Relaxed point defects in CaSrSiO4 (Pnma)

Each is one defect in a periodic cell, named by the atoms that it adds and removes. Nearby atoms may have rearranged, and its site needn't be the most stable one. Unless it was free, the lattice is the bulk crystal's, which may come from another functional.

O in place of one Ca atom (Ca15O65Si16Sr16, charge -3, atomic moments summing to 0.8 μB), relaxed in r2SCAN:
112
Lattice="0 -7.0162 -10.171 0 7.0162 -10.171 11.7301 -7.0162 0" pbc="T T T"
O 7.483 -3.921 -19.318
Sr 9.27 -5.318 -17.945
Sr 2.58 -1.734 -17.915
Ca 5.859 -3.534 -17.778
O 9.861 -7.526 -16.762
O 0.422 -1.782 -16.757
O 6.795 -5.288 -16.47
O 1.123 1.839 -16.466
O 4.094 -3.089 -16.279
O 6.371 -1.784 -16.347
O 4.12 -0.474 -16.224
Si 4.877 -1.794 -15.632
Sr 3.322 -5.285 -15.452
Ca 0.033 0.038 -15.373
Ca 0.034 -3.49 -15.246
Sr 8.5 -1.768 -15.069
Si 6.903 -5.282 -14.852
O 7.656 -6.599 -14.213
O 7.662 -3.965 -14.224
O 5.402 -5.281 -14.138
O 10.906 -8.645 -13.975
O 4.955 -1.815 -14.007
O 11.309 -5.278 -13.864
O 1.882 -3.921 -13.924
O 1.829 0.398 -13.746
O 1.859 3.045 -13.713
Si 1.152 -5.206 -13.165
Si 1.066 1.724 -13.132
Sr 2.552 -1.814 -12.806
Ca 5.859 -7.036 -12.713
Ca 5.884 -3.548 -12.685
Ca 5.909 -0.042 -12.714
Sr 9.202 -5.269 -12.62
Si 10.722 -8.713 -12.354
Si 10.678 -1.8 -12.378
O 9.608 -0.63 -12.059
O 9.778 -9.957 -11.93
O 10.006 -7.381 -11.69
O 9.981 -3.166 -11.729
O 0.408 5.278 -11.66
O 1.222 -5.038 -11.583
O 0.443 -1.83 -11.575
O 0.97 1.714 -11.505
O 6.858 -5.306 -11.399
O 6.69 1.726 -11.377
O 6.341 -8.79 -11.284
O 6.339 -1.786 -11.27
O 4.096 -7.468 -11.204
O 4.094 -3.103 -11.198
O 4.071 -0.471 -11.202
Si 4.846 -8.785 -10.571
Si 4.843 -1.782 -10.573
Sr 3.272 -5.303 -10.256
Sr 3.278 1.735 -10.333
Ca 11.654 -10.784 -10.164
Ca 0.018 -0.044 -10.164
Ca 0.001 3.597 -10.177
O 9.719 -11.948 -10.142
Sr 8.486 -8.865 -10.084
Sr 8.526 -1.681 -10.119
Si 6.944 -5.293 -9.771
Si 6.801 1.73 -9.753
O 7.7 -3.965 -9.164
O 7.691 -6.62 -9.142
O 5.449 -5.277 -9.074
O 7.525 0.394 -9.137
O 5.305 1.716 -9.015
O 4.919 -8.781 -8.946
O 10.756 -8.772 -8.85
O 4.913 -1.779 -8.946
O 11.286 -5.281 -8.759
O 10.539 -2.07 -8.773
O 1.826 0.428 -8.668
O 1.823 3.062 -8.672
O 1.842 -3.904 -8.65
O 11.51 -12.493 -8.531
O 2.336 -6.441 -8.293
Si 1.049 1.748 -8.057
Si 1.254 -5.281 -7.934
Sr 2.585 -1.779 -7.764
Ca 5.9 -3.517 -7.652
Ca 5.845 -7.032 -7.63
Ca 5.881 -0.03 -7.603
Sr 9.188 -5.252 -7.524
Si 10.695 -8.776 -7.225
Si 10.603 -1.852 -7.192
O 9.948 -10.106 -6.612
O 9.941 -7.455 -6.578
O 0.477 -1.733 -6.543
O 9.908 -3.144 -6.407
O 0.96 1.74 -6.431
O 6.802 -5.263 -6.313
O 6.357 -1.786 -6.166
O 4.101 -3.107 -6.123
O 4.082 -0.481 -6.11
Si 4.849 -1.794 -5.481
Sr 3.332 -5.304 -5.22
Ca 0.067 -3.52 -5.119
Ca 0.017 -0.008 -5.057
Sr 8.472 -1.782 -4.861
Si 6.896 -5.277 -4.683
O 7.651 -6.601 -4.095
O 5.404 -5.293 -3.959
O 7.636 -3.962 -4.046
O 4.913 -1.782 -3.855
O 10.873 -8.867 -3.846
O 11.348 -5.243 -3.63
O 1.877 0.463 -3.625
Sr 2.505 -1.72 -2.597
Ca 5.858 -3.538 -2.537
Sr 9.216 -5.311 -2.346
O 4.065 -3.078 -1.017

O in place of one Ca atom (Ca15O65Si16Sr16, charge +1, atomic moments summing to 0.9 μB), loosely relaxed in r2SCAN:
112
Lattice="0 -7.0162 -10.171 0 7.0162 -10.171 11.7301 -7.0162 0" pbc="T T T"
O 11.618 -7.263 -19.498
O 7.699 -3.974 -19.319
O 11.436 -5.964 -18.819
Sr 2.634 -1.768 -17.897
Ca 5.888 -3.505 -17.815
Sr 9.094 -5.262 -17.635
O 0.468 -1.637 -16.684
O 9.916 -7.334 -16.59
O 6.829 -5.281 -16.483
O 0.876 1.724 -16.485
O 6.348 -1.76 -16.387
O 4.11 -3.101 -16.301
O 4.086 -0.475 -16.213
Si 4.868 -1.793 -15.644
Sr 3.299 -5.276 -15.451
Sr 8.429 -1.763 -15.167
Ca 0.001 0.021 -15.089
Si 6.889 -5.272 -14.852
O 7.647 -6.591 -14.218
O 5.386 -5.279 -14.164
O 7.661 -3.959 -14.231
O 4.956 -1.813 -14.02
O 10.742 -8.82 -13.947
O 1.796 -3.906 -13.927
O 11.281 -5.211 -13.744
O 1.812 0.47 -13.669
O 1.816 3.112 -13.714
Si 1.071 -5.192 -13.175
Si 1.062 1.806 -13.067
Sr 2.576 -1.787 -12.841
Ca 5.852 -7.032 -12.721
Ca 5.846 -3.543 -12.704
Ca 5.869 -0.027 -12.728
Sr 9.13 -5.289 -12.581
Si 10.643 -1.763 -12.362
Si 10.669 -8.806 -12.317
O 9.708 -0.525 -11.867
O 9.892 -10.108 -11.683
O 9.925 -7.473 -11.707
O 9.949 -3.086 -11.66
O 0.399 5.288 -11.685
O 1.112 -5.038 -11.577
O 0.44 -1.803 -11.618
O 6.828 -5.282 -11.409
O 6.828 1.722 -11.393
O 0.981 1.815 -11.443
O 6.331 -8.797 -11.295
O 6.309 -1.775 -11.275
O 4.081 -7.465 -11.204
O 4.038 -3.086 -11.186
O 4.056 -0.447 -11.211
Si 4.836 -8.789 -10.582
Si 4.806 -1.766 -10.577
Ca 11.687 -10.625 -10.253
Sr 3.261 -5.312 -10.297
Sr 3.306 1.74 -10.282
Ca 11.728 -7.036 -10.196
Ca 0.071 3.544 -10.2
Sr 8.375 -1.741 -10.066
Sr 8.429 -8.77 -10.039
Si 6.9 -5.266 -9.782
Si 6.91 1.734 -9.768
O 7.676 -3.946 -9.168
O 7.655 -6.58 -9.139
O 5.403 -5.247 -9.093
O 7.658 0.415 -9.117
O 5.413 1.754 -9.063
O 4.926 -8.791 -8.957
O 4.884 -1.756 -8.951
O 10.8 -8.8 -8.879
O 11.24 -5.228 -8.799
O 10.712 -1.348 -8.798
O 1.77 0.444 -8.661
O 1.766 3.092 -8.652
O 1.49 -3.992 -8.619
O 2.384 -6.433 -8.253
Si 0.994 1.762 -8.059
Si 1.229 -5.408 -7.882
Sr 2.532 -1.781 -7.787
Ca 5.854 -3.517 -7.652
Ca 5.791 -7.001 -7.642
Ca 5.826 -0.012 -7.633
Sr 9.136 -5.282 -7.532
Si 10.713 -8.789 -7.253
Si 10.689 -1.562 -7.095
O 9.911 -2.943 -6.803
O 9.964 -10.13 -6.651
O 9.928 -7.479 -6.636
O 0.465 -1.749 -6.514
O 0.878 1.76 -6.437
O 6.803 -5.261 -6.326
O 6.303 -1.768 -6.209
O 4.039 -3.103 -6.146
O 4.024 -0.473 -6.142
Si 4.798 -1.784 -5.511
Sr 3.302 -5.303 -5.207
Ca 11.716 -7.009 -5.097
Ca 0.008 -3.505 -5.083
Ca 11.712 -3.51 -5.143
Sr 8.371 -1.751 -4.93
Si 6.891 -5.276 -4.701
O 7.662 -6.593 -4.089
O 7.663 -3.961 -4.075
O 5.4 -5.278 -3.982
O 4.894 -1.778 -3.884
O 10.748 -8.809 -3.812
O 11.275 -5.234 -3.66
O 1.809 0.476 -3.602
Sr 2.588 -1.694 -2.66
Ca 5.843 -3.535 -2.546
Sr 9.15 -5.251 -2.449
O 4.054 -3.08 -1.031

O in place of one Si atom (Ca16O65Si15Sr16, charge -2), loosely relaxed in r2SCAN:
112
Lattice="0 -7.0162 -10.171 0 7.0162 -10.171 11.7301 -7.0162 0" pbc="T T T"
O 7.548 -3.938 -19.312
Sr 2.586 -1.777 -17.976
Sr 9.252 -5.257 -17.902
Ca 5.867 -3.494 -17.769
O 9.939 -7.43 -16.79
O 0.453 -1.752 -16.705
O 6.816 -5.249 -16.486
O 0.962 1.918 -16.505
O 6.331 -1.738 -16.337
O 4.069 -0.438 -16.276
O 4.099 -3.092 -16.249
Si 4.826 -1.754 -15.642
Sr 3.29 -5.263 -15.39
Ca 0.013 0.031 -15.302
Ca 11.714 -10.503 -15.237
Sr 8.424 -1.743 -15.122
Si 6.911 -5.249 -14.867
O 7.702 -6.562 -14.257
O 5.412 -5.29 -14.154
O 7.638 -3.925 -14.216
O 4.899 -1.757 -14.013
O 10.823 -8.683 -13.942
O 11.306 -5.229 -13.861
O 1.815 -3.91 -13.824
O 1.823 0.462 -13.76
O 1.844 3.114 -13.723
Si 1.074 -5.206 -13.118
Si 1.069 1.789 -13.134
Sr 2.565 -1.761 -12.815
Ca 5.953 -7.036 -12.731
Ca 5.814 -3.551 -12.679
Ca 5.877 -0.019 -12.704
Sr 9.174 -5.257 -12.624
Si 10.72 -8.703 -12.31
Si 10.616 -1.825 -12.346
O 9.785 -0.555 -11.777
O 9.89 -9.974 -11.733
O 9.98 -7.372 -11.68
O 9.913 -3.155 -11.675
O 0.384 5.233 -11.698
O 0.476 -1.742 -11.593
O 1.092 -5.156 -11.51
O 0.974 1.773 -11.506
O 6.857 -5.261 -11.38
O 6.699 1.735 -11.354
O 6.432 -8.817 -11.313
O 4.277 -7.416 -11.27
O 6.298 -1.787 -11.264
O 4.022 -3.088 -11.163
O 4.051 -0.445 -11.177
Si 4.941 -8.746 -10.578
Si 4.8 -1.777 -10.554
Sr 3.285 1.769 -10.304
Ca 11.719 -14 -10.182
Ca 0.02 0.014 -10.177
Ca 0.043 3.574 -10.158
Ca 11.679 -10.629 -10.127
Sr 3.201 -5.476 -10.149
Sr 8.43 -1.728 -10.05
Sr 8.477 -8.801 -10.02
O 10.353 -12.277 -9.776
Si 6.914 -5.261 -9.753
Si 6.792 1.747 -9.731
O 1.987 -7.333 -9.434
O 7.69 -6.574 -9.128
O 7.666 -3.936 -9.123
O 7.528 0.41 -9.127
O 5.054 -8.735 -8.956
O 5.423 -5.264 -9.033
O 5.306 1.757 -8.991
O 4.885 -1.763 -8.924
O 10.808 -8.714 -8.836
O 10.694 -1.808 -8.844
O 11.269 -5.25 -8.747
O 1.793 0.421 -8.64
O 1.814 3.035 -8.649
O 1.686 -3.989 -8.418
Si 1.026 1.741 -8.023
O 1.619 -5.25 -7.662
Sr 2.566 -1.739 -7.706
Ca 5.895 -7.01 -7.6
Ca 5.884 -3.504 -7.617
Ca 5.854 0.006 -7.588
Sr 9.17 -5.238 -7.508
Si 10.703 -8.726 -7.214
Si 10.678 -1.754 -7.225
O 9.951 -10.067 -6.635
O 9.91 -7.427 -6.584
O 9.915 -3.056 -6.553
O 0.46 -1.673 -6.482
O 0.915 1.745 -6.397
O 6.871 -5.249 -6.27
O 6.334 -1.752 -6.165
O 4.082 -3.077 -6.122
O 4.053 -0.454 -6.095
Si 4.83 -1.765 -5.469
Sr 3.301 -5.249 -5.248
Ca 0.006 -3.435 -5.072
Ca 11.664 -6.982 -5.008
Sr 8.457 -1.763 -4.925
Si 6.942 -5.262 -4.633
O 7.677 -6.588 -4.01
O 5.412 -5.275 -3.978
O 7.673 -3.933 -4.003
O 10.694 -8.828 -3.806
O 4.907 -1.766 -3.849
O 11.268 -5.215 -3.577
O 1.798 0.467 -3.582
Ca 5.86 -3.527 -2.542
Sr 2.576 -1.667 -2.494
Sr 9.223 -5.254 -2.055
O 4.117 -3.039 -0.978

O in place of one Si atom (Ca16O65Si15Sr16, charge -4), loosely relaxed in r2SCAN:
112
Lattice="0 -7.0162 -10.171 0 7.0162 -10.171 11.7301 -7.0162 0" pbc="T T T"
O 7.551 -3.934 -19.31
Sr 9.303 -5.253 -17.914
Sr 2.511 -1.563 -17.936
Ca 5.842 -3.495 -17.786
O 1.641 0.75 -16.931
O 9.929 -7.442 -16.789
O 0.394 -1.871 -16.711
O 6.815 -5.247 -16.504
O 0.85 1.905 -16.45
O 4.084 -3.061 -16.261
O 6.361 -1.783 -16.346
O 4.177 -0.402 -16.266
Si 4.856 -1.751 -15.648
Sr 3.286 -5.25 -15.411
Ca 0.116 0.041 -15.349
Sr 8.421 -1.738 -15.132
Si 6.917 -5.242 -14.888
O 7.7 -6.555 -14.274
O 5.423 -5.265 -14.169
O 7.666 -3.928 -14.246
O 10.788 -8.668 -13.964
O 4.928 -1.761 -14.02
O 11.312 -5.246 -13.773
O 1.778 -3.919 -13.828
O 1.857 0.476 -13.663
O 1.83 3.144 -13.643
Si 1.053 -5.237 -13.146
Si 1.077 1.803 -13.07
Sr 2.578 -1.789 -12.766
Ca 5.966 -7.017 -12.736
Ca 5.88 -3.536 -12.697
Ca 5.873 0.006 -12.719
Sr 9.177 -5.27 -12.636
Si 10.525 -1.85 -12.359
Si 10.695 -8.678 -12.334
O 9.855 -9.948 -11.778
O 9.706 -0.565 -11.8
O 9.965 -7.357 -11.667
O 9.829 -3.164 -11.659
O 0.28 5.221 -11.72
O 0.453 -1.705 -11.639
O 1.049 -5.232 -11.549
O 6.885 -5.25 -11.378
O 6.702 1.749 -11.353
O 0.985 1.797 -11.436
O 6.48 -8.811 -11.319
O 4.151 -3.101 -11.25
O 6.352 -1.743 -11.308
O 4.385 -7.35 -11.22
O 4.074 -0.451 -11.166
Si 5.002 -8.706 -10.553
Si 4.857 -1.784 -10.582
Sr 3.287 1.795 -10.288
Ca 0.041 0.009 -10.159
Sr 3.116 -5.354 -10.058
Ca 0.05 -3.567 -10.126
Ca 0.072 3.62 -10.128
Sr 8.502 -8.809 -10.015
Sr 8.408 -1.734 -10.021
O 10.354 -12.263 -9.799
O 2 -7.605 -9.8
Si 6.915 -5.263 -9.751
Si 6.799 1.751 -9.729
O 7.708 -6.57 -9.133
O 7.658 -3.937 -9.111
O 1.944 -3.553 -9.082
O 7.543 0.42 -9.128
O 5.431 -5.278 -9.026
O 4.985 -1.772 -8.958
O 5.311 1.751 -8.997
O 5.122 -8.705 -8.933
O 10.764 -8.672 -8.83
O 10.661 -1.807 -8.839
O 11.281 -5.217 -8.739
O 1.807 0.464 -8.638
O 1.831 3.085 -8.601
Si 1.039 1.775 -8.011
Sr 2.545 -1.807 -7.766
Ca 5.94 -7.005 -7.577
Ca 5.854 -3.51 -7.608
Ca 5.853 -0.004 -7.597
Sr 9.173 -5.247 -7.517
Si 10.688 -8.731 -7.211
Si 10.632 -1.782 -7.217
O 9.917 -10.063 -6.643
O 9.907 -7.424 -6.563
O 9.829 -3.068 -6.557
O 0.438 -1.702 -6.481
O 0.901 1.743 -6.386
O 6.896 -5.235 -6.266
O 6.342 -1.753 -6.174
O 4.09 -3.054 -6.098
O 4.104 -0.407 -6.08
Si 4.836 -1.739 -5.459
Sr 3.237 -5.232 -5.23
Ca 0.028 -3.497 -5.067
Ca 11.655 -3.505 -5.054
Ca 11.687 -7.031 -5.018
Sr 8.445 -1.748 -4.919
Si 6.948 -5.244 -4.629
O 7.671 -6.581 -4.017
O 5.419 -5.252 -3.981
O 7.68 -3.923 -3.991
O 10.63 -8.872 -3.816
O 4.949 -1.731 -3.84
O 11.246 -5.26 -3.603
O 1.801 0.456 -3.619
Ca 5.839 -3.497 -2.548
Sr 2.524 -1.525 -2.196
Sr 9.232 -5.235 -2.026
O 4.167 -3.003 -0.938
Ca 11.679 -6.982 -0.058

O in place of one Si atom (Ca16O65Si15Sr16, charge -6), relaxed in r2SCAN:
112
Lattice="0 -7.0162 -10.171 0 7.0162 -10.171 11.7301 -7.0162 0" pbc="T T T"
O 1.732 -1.182 -20.027
O 7.613 -3.902 -19.271
Sr 2.652 -1.522 -17.867
Sr 9.587 -5.243 -17.848
Ca 5.901 -3.471 -17.72
O 9.773 -7.526 -16.742
O 0.411 -1.706 -16.711
O 0.063 1.8 -16.561
O 6.714 -5.31 -16.475
O 6.04 -1.494 -16.371
O 4.223 -3.268 -16.152
Sr 3.312 -5.346 -15.361
Si 4.733 -1.886 -15.432
O 3.447 -0.914 -15.382
Ca 11.678 -6.88 -15.251
Ca 11.608 -3.496 -15.304
Ca 0.043 -3.452 -15.214
Sr 8.244 -1.712 -15.239
Si 6.869 -5.295 -14.87
O 7.663 -6.61 -14.261
O 7.656 -3.97 -14.333
O 5.416 -5.306 -14.07
O 10.76 -8.673 -13.955
O 5.274 -1.938 -13.894
O 1.847 -3.948 -13.779
O 1.83 3.24 -13.777
O 11.302 -5.104 -13.649
O 1.782 0.584 -13.649
Si 1.101 -5.255 -13.104
Si 1.105 1.954 -13.063
Sr 2.652 -1.673 -12.937
Ca 5.938 -7.051 -12.681
Sr 9.167 -5.245 -12.699
Ca 5.955 -0.033 -12.687
Ca 5.986 -3.584 -12.559
Si 10.332 -1.826 -12.466
Si 10.719 -8.64 -12.325
O 9.392 -3.02 -11.899
O 0.1 5.061 -11.878
O 9.73 -0.466 -11.784
O 9.882 -9.898 -11.738
O 10.003 -7.307 -11.675
O 0.499 -1.658 -11.682
O 1.144 -5.322 -11.503
O 7.054 -5.33 -11.436
O 1.132 1.99 -11.42
O 6.436 -8.858 -11.309
O 4.117 -3.081 -11.26
O 6.75 1.762 -11.319
O 4.291 -7.428 -11.18
O 6.332 -1.732 -11.191
O 4.079 -0.422 -11.207
Si 4.944 -8.793 -10.563
Si 4.797 -1.775 -10.57
Ca 0.104 -3.532 -10.175
Ca 0.082 0.13 -10.215
Sr 3.353 1.763 -10.222
Sr 8.505 -8.789 -9.999
Sr 8.426 -1.701 -10.007
Ca 0.457 3.908 -9.954
O 10.421 -12.245 -9.861
Sr 3.138 -5.392 -9.801
Si 7.051 -5.236 -9.817
Si 6.882 1.778 -9.685
O 5.533 -5.138 -9.276
O 7.782 -3.922 -9.153
O 7.738 -6.562 -9.132
O 7.602 0.437 -9.094
O 5.072 -8.824 -8.95
O 1.917 -3.527 -9.043
O 5.385 1.776 -8.967
O 10.775 -8.533 -8.868
O 4.872 -1.743 -8.938
O 10.616 -1.784 -8.803
O 11.385 -5.094 -8.741
O 1.806 0.439 -8.621
O 2.028 3.03 -8.42
Si 1.099 1.77 -7.958
Ca 5.708 -6.884 -7.754
Ca 5.728 -3.577 -7.654
Sr 2.49 -1.803 -7.72
O 3.632 -6.272 -7.567
Sr 9.213 -5.183 -7.552
Ca 5.893 -0.03 -7.605
Si 10.625 -8.613 -7.251
Si 10.623 -1.76 -7.181
O 9.727 -9.89 -6.769
O 9.884 -7.297 -6.588
O 9.951 -3.111 -6.493
O 0.354 -1.661 -6.481
O 6.879 -5.218 -6.303
O 0.913 1.708 -6.337
O 6.334 -1.828 -6.215
O 4.059 -3.087 -6.074
O 4.119 -0.452 -6.085
Si 4.845 -1.788 -5.469
Sr 3.179 -5.393 -5.402
Ca 11.589 -6.999 -4.98
Sr 8.415 -1.797 -4.92
Si 6.921 -5.267 -4.67
O 7.694 -6.563 -4.034
O 5.39 -5.329 -4.025
O 7.628 -3.944 -3.993
O 10.422 -8.752 -3.921
O 4.986 -1.753 -3.851
O 1.765 0.407 -3.609
O 11.285 -5.192 -3.543
Ca 5.796 -3.553 -2.574
Sr 2.426 -1.624 -2.218
Sr 9.231 -5.169 -2.024
O 4.143 -3.085 -1.002
Ca 11.621 -7.024 -0.18

O in place of one Si atom (Ca16O65Si15Sr16, charge -1, atomic moments summing to 0.8 μB), loosely relaxed in r2SCAN:
112
Lattice="0 -7.0162 -10.171 0 7.0162 -10.171 11.7301 -7.0162 0" pbc="T T T"
O 7.541 -3.924 -19.31
Sr 9.225 -5.255 -17.891
Sr 2.599 -1.847 -17.904
Ca 5.873 -3.504 -17.766
O 9.954 -7.437 -16.806
O 0.464 -1.776 -16.707
O 0.961 1.869 -16.63
O 6.809 -5.26 -16.475
O 6.337 -1.74 -16.338
O 4.063 -0.447 -16.272
O 4.09 -3.08 -16.247
Si 4.839 -1.75 -15.634
Sr 3.287 -5.268 -15.389
Ca 0.019 0.004 -15.315
Ca 11.695 -10.519 -15.225
Sr 8.448 -1.747 -15.111
Si 6.9 -5.259 -14.854
O 7.668 -6.575 -14.227
O 7.646 -3.936 -14.217
O 5.399 -5.274 -14.142
O 10.821 -8.689 -13.951
O 4.915 -1.752 -14.009
O 11.294 -5.25 -13.896
O 1.812 -3.926 -13.806
O 1.814 0.446 -13.781
O 1.823 3.087 -13.758
Si 1.05 1.765 -13.155
Si 1.074 -5.232 -13.117
Sr 2.564 -1.758 -12.833
Ca 5.89 -7.022 -12.71
Ca 5.847 -3.525 -12.695
Ca 5.881 -0.009 -12.694
Sr 9.174 -5.262 -12.621
Si 10.715 -8.71 -12.32
Si 10.683 -1.816 -12.334
O 9.845 -0.547 -11.764
O 9.885 -9.982 -11.742
O 9.977 -7.381 -11.684
O 9.959 -3.147 -11.689
O 0.471 -1.758 -11.598
O 0.446 5.257 -11.638
O 1.096 -5.201 -11.503
O 0.956 1.755 -11.529
O 6.825 -5.263 -11.381
O 6.71 1.748 -11.357
O 6.353 -8.775 -11.274
O 6.308 -1.781 -11.257
O 4.122 -7.438 -11.219
O 4.035 -3.082 -11.17
O 4.053 -0.447 -11.185
Si 4.855 -8.759 -10.564
Si 4.81 -1.766 -10.554
Sr 3.28 1.757 -10.314
Ca 11.651 -13.96 -10.195
Sr 3.274 -5.32 -10.25
Ca 0.015 0 -10.177
Ca 0.018 3.528 -10.175
Ca 11.646 -10.632 -10.145
Sr 8.444 -1.726 -10.052
Sr 8.464 -8.801 -10.038
O 10.349 -12.287 -9.751
Si 6.91 -5.262 -9.755
Si 6.8 1.753 -9.732
O 1.929 -6.981 -9.07
O 7.672 -6.582 -9.13
O 7.67 -3.94 -9.133
O 7.529 0.409 -9.131
O 5.415 -5.256 -9.039
O 5.309 1.758 -9.002
O 4.943 -8.756 -8.938
O 4.883 -1.769 -8.926
O 10.741 -1.796 -8.858
O 10.804 -8.74 -8.845
O 11.264 -5.262 -8.747
O 1.802 3.045 -8.658
O 1.798 0.428 -8.646
O 1.713 -4.017 -8.446
Si 1.022 1.743 -8.028
Sr 2.58 -1.716 -7.702
Ca 5.875 -7.012 -7.607
O 1.867 -5.163 -7.597
Ca 5.893 -3.506 -7.607
Ca 5.853 0.006 -7.594
Sr 9.162 -5.252 -7.504
Si 10.703 -8.741 -7.223
Si 10.69 -1.764 -7.237
O 9.955 -10.08 -6.63
O 9.915 -7.44 -6.59
O 9.917 -3.062 -6.574
O 0.466 -1.691 -6.502
O 0.92 1.756 -6.402
O 6.857 -5.26 -6.267
O 6.337 -1.753 -6.168
O 4.079 -3.073 -6.112
O 4.057 -0.45 -6.09
Si 4.837 -1.762 -5.469
Sr 3.327 -5.254 -5.226
Ca 0.009 -3.461 -5.107
Ca 11.679 -6.989 -5.032
Sr 8.459 -1.755 -4.935
Si 6.949 -5.262 -4.631
O 7.689 -6.584 -4.002
O 5.423 -5.267 -3.964
O 7.685 -3.935 -4.004
O 10.778 -8.826 -3.793
O 4.912 -1.763 -3.847
O 11.27 -5.238 -3.573
O 1.804 0.453 -3.593
Sr 2.573 -1.722 -2.627
Ca 5.877 -3.513 -2.527
Sr 9.212 -5.255 -2.085
O 4.072 -3.055 -1.007

O in place of one Si atom (Ca16O65Si15Sr16, charge -3, atomic moments summing to 0.9 μB), loosely relaxed in r2SCAN:
112
Lattice="0 -7.0162 -10.171 0 7.0162 -10.171 11.7301 -7.0162 0" pbc="T T T"
O 7.551 -3.94 -19.307
Sr 9.29 -5.281 -17.901
Sr 2.549 -1.757 -17.932
Ca 5.872 -3.503 -17.763
O 9.895 -7.474 -16.799
O 0.42 -1.805 -16.694
O 6.818 -5.255 -16.473
O 0.885 1.741 -16.387
O 6.334 -1.748 -16.332
O 4.074 -0.448 -16.275
O 4.102 -3.1 -16.244
Si 4.827 -1.76 -15.638
Sr 3.286 -5.257 -15.382
Ca 0.028 0.044 -15.319
Sr 8.432 -1.759 -15.111
Si 6.906 -5.254 -14.853
O 7.686 -6.567 -14.234
O 7.641 -3.931 -14.209
O 5.407 -5.278 -14.14
O 10.778 -8.704 -13.951
O 4.896 -1.767 -14.011
O 11.295 -5.258 -13.774
O 1.791 -3.938 -13.817
O 1.838 0.437 -13.699
O 1.841 3.096 -13.69
Si 1.058 -5.252 -13.135
Si 1.073 1.765 -13.098
Sr 2.56 -1.781 -12.79
Ca 5.938 -7.009 -12.685
Ca 5.83 -3.541 -12.671
Ca 5.838 -0.011 -12.71
Sr 9.173 -5.266 -12.615
Si 10.625 -1.852 -12.353
Si 10.683 -8.708 -12.326
O 9.849 -9.985 -11.756
O 9.78 -0.58 -11.799
O 9.953 -7.387 -11.668
O 9.921 -3.17 -11.657
O 0.389 5.227 -11.689
O 0.441 -1.754 -11.621
O 1.061 -5.224 -11.532
O 0.991 1.76 -11.462
O 6.865 -5.249 -11.363
O 6.693 1.74 -11.354
O 6.405 -8.817 -11.296
O 6.312 -1.766 -11.265
O 4.233 -7.432 -11.249
O 4.07 -3.097 -11.192
O 4.05 -0.454 -11.159
Si 4.911 -8.757 -10.567
Si 4.813 -1.784 -10.551
Sr 3.278 1.757 -10.292
Ca 11.628 -10.634 -10.211
Ca 0.027 -0.021 -10.165
Ca 0.043 3.556 -10.153
Sr 3.171 -5.463 -10.098
Sr 8.458 -8.804 -10.02
Sr 8.431 -1.741 -10.046
O 10.316 -12.297 -9.813
Si 6.913 -5.259 -9.737
Si 6.798 1.747 -9.73
O 1.923 -7.268 -9.325
O 7.686 -6.58 -9.123
O 7.659 -3.935 -9.1
O 7.539 0.408 -9.137
O 5.424 -5.274 -9.027
O 1.82 -3.662 -8.986
O 5.313 1.752 -8.988
O 5.028 -8.752 -8.945
O 4.91 -1.77 -8.921
O 10.75 -8.728 -8.85
O 10.677 -1.843 -8.838
O 11.264 -5.266 -8.741
O 1.795 0.42 -8.629
O 1.808 3.035 -8.629
Si 1.021 1.735 -8.015
O 2.407 -4.222 -7.833
Ca 5.88 -7.017 -7.596
Ca 5.843 -3.517 -7.588
Sr 2.595 -1.73 -7.647
Ca 5.882 0.001 -7.591
Sr 9.158 -5.258 -7.5
Si 10.676 -8.754 -7.227
Si 10.651 -1.79 -7.217
O 9.911 -10.086 -6.651
O 9.901 -7.448 -6.579
O 9.889 -3.095 -6.543
O 0.439 -1.717 -6.514
O 0.906 1.728 -6.39
O 6.86 -5.267 -6.272
O 6.372 -1.732 -6.165
O 4.115 -0.409 -6.063
O 4.136 -3.037 -6.022
Si 4.887 -1.721 -5.431
Sr 3.182 -5.235 -5.349
Ca 0.027 -3.557 -5.14
Ca 11.682 -3.508 -5.053
Ca 11.668 -7.039 -5.023
Sr 8.457 -1.764 -4.91
Si 6.914 -5.273 -4.635
O 7.653 -6.598 -4.006
O 5.387 -5.278 -3.985
O 7.655 -3.948 -4.005
O 10.706 -8.874 -3.81
O 4.97 -1.706 -3.811
O 11.252 -5.264 -3.595
O 1.792 0.433 -3.613
Ca 5.843 -3.525 -2.55
Sr 2.568 -1.698 -2.525
Sr 9.204 -5.282 -2.075
O 4.098 -3.052 -0.978
Ca 11.7 -6.995 -0.007
